Relaxed structures: Ibam SiSe2(010) on P-3m1 HfS2(0001)

3 cells of SiSe2(010) on 10 of HfS2(0001), with [100] along [1-100]; the film is strained by +4.7% and +3.4% in the plane and −5.1% along its normal. The learned potential PET-MAD placed the film on the substrate, for up to three pairs of terminations. DFT then relaxed up to 6 Å on each side of the interface, with the rest of the substrate held and the rest of the film rigid, and the same atoms of each slab alone.

The interface (40 Hf, 80 S, 48 Se and 24 Si atoms), relaxed in r2SCAN+rVV10:
192
Lattice="0 6.287 0 -18.1491 0 0 0 0 53.76" pbc="T T F"
S -16.336 1.04 6.938
S -12.706 1.04 6.938
S -9.076 1.04 6.938
S -5.446 1.04 6.938
S -1.817 1.04 6.938
S -14.521 4.183 6.938
S -10.891 4.183 6.938
S -7.261 4.183 6.938
S -3.631 4.183 6.938
S -0.002 4.183 6.938
Hf -16.34 3.13 8.374
Hf -12.71 3.13 8.374
Hf -9.08 3.13 8.374
Hf -5.45 3.13 8.374
Hf -1.82 3.13 8.374
Hf -14.525 6.273 8.374
Hf -10.895 6.273 8.374
Hf -7.265 6.273 8.374
Hf -3.635 6.273 8.374
Hf -0.005 6.273 8.374
S -14.523 2.088 9.808
S -10.893 2.088 9.808
S -7.263 2.088 9.808
S -3.633 2.088 9.808
S -0.003 2.088 9.808
S -16.338 5.232 9.808
S -12.708 5.232 9.808
S -9.078 5.232 9.808
S -5.448 5.232 9.808
S -1.818 5.232 9.808
S -16.334 1.048 12.819
S -12.704 1.048 12.819
S -9.075 1.048 12.819
S -5.445 1.048 12.819
S -1.815 1.048 12.819
S -14.519 4.191 12.819
S -10.889 4.191 12.819
S -7.26 4.191 12.819
S -3.63 4.191 12.819
S 0 4.191 12.819
Hf -14.519 0 14.255
Hf -10.889 0 14.255
Hf -7.26 0 14.255
Hf -3.63 0 14.255
Hf 0 0 14.255
Hf -16.334 3.143 14.255
Hf -12.704 3.143 14.255
Hf -9.075 3.143 14.255
Hf -5.445 3.143 14.255
Hf -1.815 3.143 14.255
S -14.519 2.096 15.691
S -10.889 2.096 15.691
S -7.26 2.096 15.691
S -3.63 2.096 15.691
S 0 2.096 15.691
S -16.334 5.239 15.691
S -12.704 5.239 15.691
S -9.075 5.239 15.691
S -5.445 5.239 15.691
S -1.815 5.239 15.691
S -16.334 1.048 18.704
S -12.704 1.048 18.704
S -9.075 1.048 18.704
S -5.445 1.048 18.704
S -1.815 1.048 18.704
S -14.519 4.191 18.704
S -10.889 4.191 18.704
S -7.26 4.191 18.704
S -3.63 4.191 18.704
S 0 4.191 18.704
Hf -14.519 0 20.14
Hf -10.889 0 20.14
Hf -7.26 0 20.14
Hf -3.63 0 20.14
Hf 0 0 20.14
Hf -16.334 3.143 20.14
Hf -12.704 3.143 20.14
Hf -9.075 3.143 20.14
Hf -5.445 3.143 20.14
Hf -1.815 3.143 20.14
S -14.519 2.096 21.576
S -10.889 2.096 21.576
S -7.26 2.096 21.576
S -3.63 2.096 21.576
S 0 2.096 21.576
S -16.334 5.239 21.576
S -12.704 5.239 21.576
S -9.075 5.239 21.576
S -5.445 5.239 21.576
S -1.815 5.239 21.576
S -16.329 1.056 24.566
S -12.697 1.061 24.574
S -9.073 1.057 24.58
S -5.449 1.06 24.566
S -1.81 1.057 24.559
S -18.144 4.192 24.564
S -14.515 4.195 24.573
S -10.884 4.195 24.583
S -7.262 4.195 24.578
S -3.629 4.196 24.562
Hf -18.147 0.001 26
Hf -14.518 0.007 26.003
Hf -10.887 0.005 26.017
Hf -7.256 0.004 26.015
Hf -3.626 0.009 25.99
Hf -16.333 3.148 26.011
Hf -9.071 3.147 26.026
Hf -12.702 3.153 26.015
Hf -5.442 3.153 26.006
Hf -1.811 3.151 26.001
S -3.626 2.106 27.441
S 0 2.095 27.447
S -16.337 5.243 27.438
S -1.814 5.247 27.43
S -12.709 5.255 27.441
S -5.431 5.253 27.435
S -14.518 2.104 27.454
S -10.89 2.101 27.467
S -7.251 2.099 27.462
S -9.068 5.242 27.45
Se -3.283 0.266 30.642
Se -0.224 4.086 30.621
Se -15.335 0.305 30.698
Se -6.324 4.036 30.71
Se -9.323 0.341 30.768
Se -12.32 4.014 30.764
Si -16.875 5.329 31.834
Si -4.778 5.297 31.844
Si -1.753 5.312 31.814
Si -13.85 5.308 31.881
Si -10.826 5.323 31.909
Si -7.803 5.328 31.892
Se -12.353 0.326 33.039
Se -6.261 0.321 33.013
Se -0.254 0.323 32.979
Se -15.387 4.019 33
Se -9.306 4.027 33.043
Se -3.249 4.004 32.974
Se -15.364 0.873 35.267
Se -9.314 0.873 35.267
Se -3.264 0.873 35.267
Se -12.338 3.469 35.269
Se -6.289 3.469 35.269
Se -0.239 3.469 35.269
Si -16.874 2.172 36.413
Si -13.851 2.168 36.412
Si -10.824 2.172 36.413
Si -7.801 2.168 36.412
Si -4.775 2.172 36.413
Si -1.751 2.168 36.412
Se -12.336 0.872 37.558
Se -6.286 0.872 37.558
Se -0.237 0.872 37.558
Se -15.361 3.469 37.557
Se -9.311 3.469 37.557
Se -3.261 3.469 37.557
Se -15.363 0.325 39.841
Se -9.314 0.325 39.841
Se -3.264 0.325 39.841
Se -12.339 4.016 39.84
Se -6.289 4.016 39.84
Se -0.239 4.016 39.84
Si -16.875 5.311 40.985
Si -13.849 5.316 40.986
Si -10.826 5.311 40.985
Si -7.8 5.316 40.986
Si -4.776 5.311 40.985
Si -1.75 5.316 40.986
Se -12.336 0.325 42.13
Se -6.286 0.325 42.13
Se -0.236 0.325 42.13
Se -15.361 4.016 42.13
Se -9.311 4.016 42.13
Se -3.262 4.016 42.13
Se -15.363 0.896 44.442
Se -9.313 0.896 44.442
Se -3.263 0.896 44.442
Se -12.34 3.447 44.44
Se -6.29 3.447 44.44
Se -0.241 3.447 44.44
Si -16.876 2.175 45.608
Si -13.852 2.173 45.609
Si -10.826 2.175 45.608
Si -7.803 2.173 45.609
Si -4.777 2.175 45.608
Si -1.753 2.173 45.609
Se -12.338 0.929 46.799
Se -6.288 0.929 46.799
Se -0.239 0.929 46.799
Se -15.364 3.426 46.792
Se -9.315 3.426 46.792
Se -3.265 3.426 46.792

The strained slab of Ibam SiSe2(010) alone (48 Se and 24 Si atoms), relaxed in r2SCAN+rVV10:
72
Lattice="0 6.287 0 -18.1491 0 0 0 0 30.24" pbc="T T F"
Se -15.361 0.288 7.031
Se -9.311 0.287 7.032
Se -3.262 0.287 7.031
Se -12.335 4.079 7.021
Se -6.285 4.077 7.019
Se -0.236 4.079 7.02
Si -16.873 5.322 8.212
Si -13.849 5.321 8.212
Si -10.824 5.322 8.213
Si -7.799 5.319 8.211
Si -4.772 5.319 8.212
Si -1.75 5.321 8.214
Se -12.337 0.306 9.384
Se -6.286 0.303 9.382
Se -0.237 0.305 9.384
Se -15.36 4.041 9.376
Se -9.31 4.04 9.375
Se -3.261 4.04 9.376
Se -15.361 0.871 11.689
Se -9.311 0.871 11.689
Se -3.262 0.871 11.689
Se -12.336 3.467 11.691
Se -6.286 3.467 11.691
Se -0.236 3.467 11.691
Si -16.872 2.171 12.836
Si -13.848 2.166 12.834
Si -10.822 2.171 12.836
Si -7.798 2.166 12.834
Si -4.772 2.171 12.836
Si -1.748 2.166 12.834
Se -12.334 0.871 13.98
Se -6.284 0.871 13.98
Se -0.234 0.871 13.98
Se -15.358 3.467 13.979
Se -9.308 3.467 13.979
Se -3.259 3.467 13.979
Se -15.361 0.324 16.263
Se -9.311 0.324 16.263
Se -3.261 0.324 16.263
Se -12.336 4.015 16.262
Se -6.287 4.015 16.262
Se -0.237 4.015 16.262
Si -16.873 5.31 17.407
Si -13.847 5.314 17.408
Si -10.823 5.31 17.407
Si -7.797 5.314 17.408
Si -4.773 5.31 17.407
Si -1.747 5.314 17.408
Se -12.333 0.323 18.552
Se -6.283 0.323 18.552
Se -0.234 0.323 18.552
Se -15.358 4.014 18.552
Se -9.309 4.014 18.552
Se -3.259 4.014 18.552
Se -15.36 0.895 20.864
Se -9.31 0.895 20.864
Se -3.261 0.895 20.864
Se -12.338 3.445 20.862
Se -6.288 3.445 20.862
Se -0.238 3.445 20.862
Si -16.874 2.173 22.03
Si -13.85 2.172 22.031
Si -10.824 2.173 22.03
Si -7.8 2.172 22.031
Si -4.774 2.173 22.03
Si -1.75 2.172 22.031
Se -12.335 0.927 23.221
Se -6.286 0.927 23.221
Se -0.236 0.927 23.221
Se -15.362 3.424 23.214
Se -9.312 3.424 23.214
Se -3.262 3.424 23.214
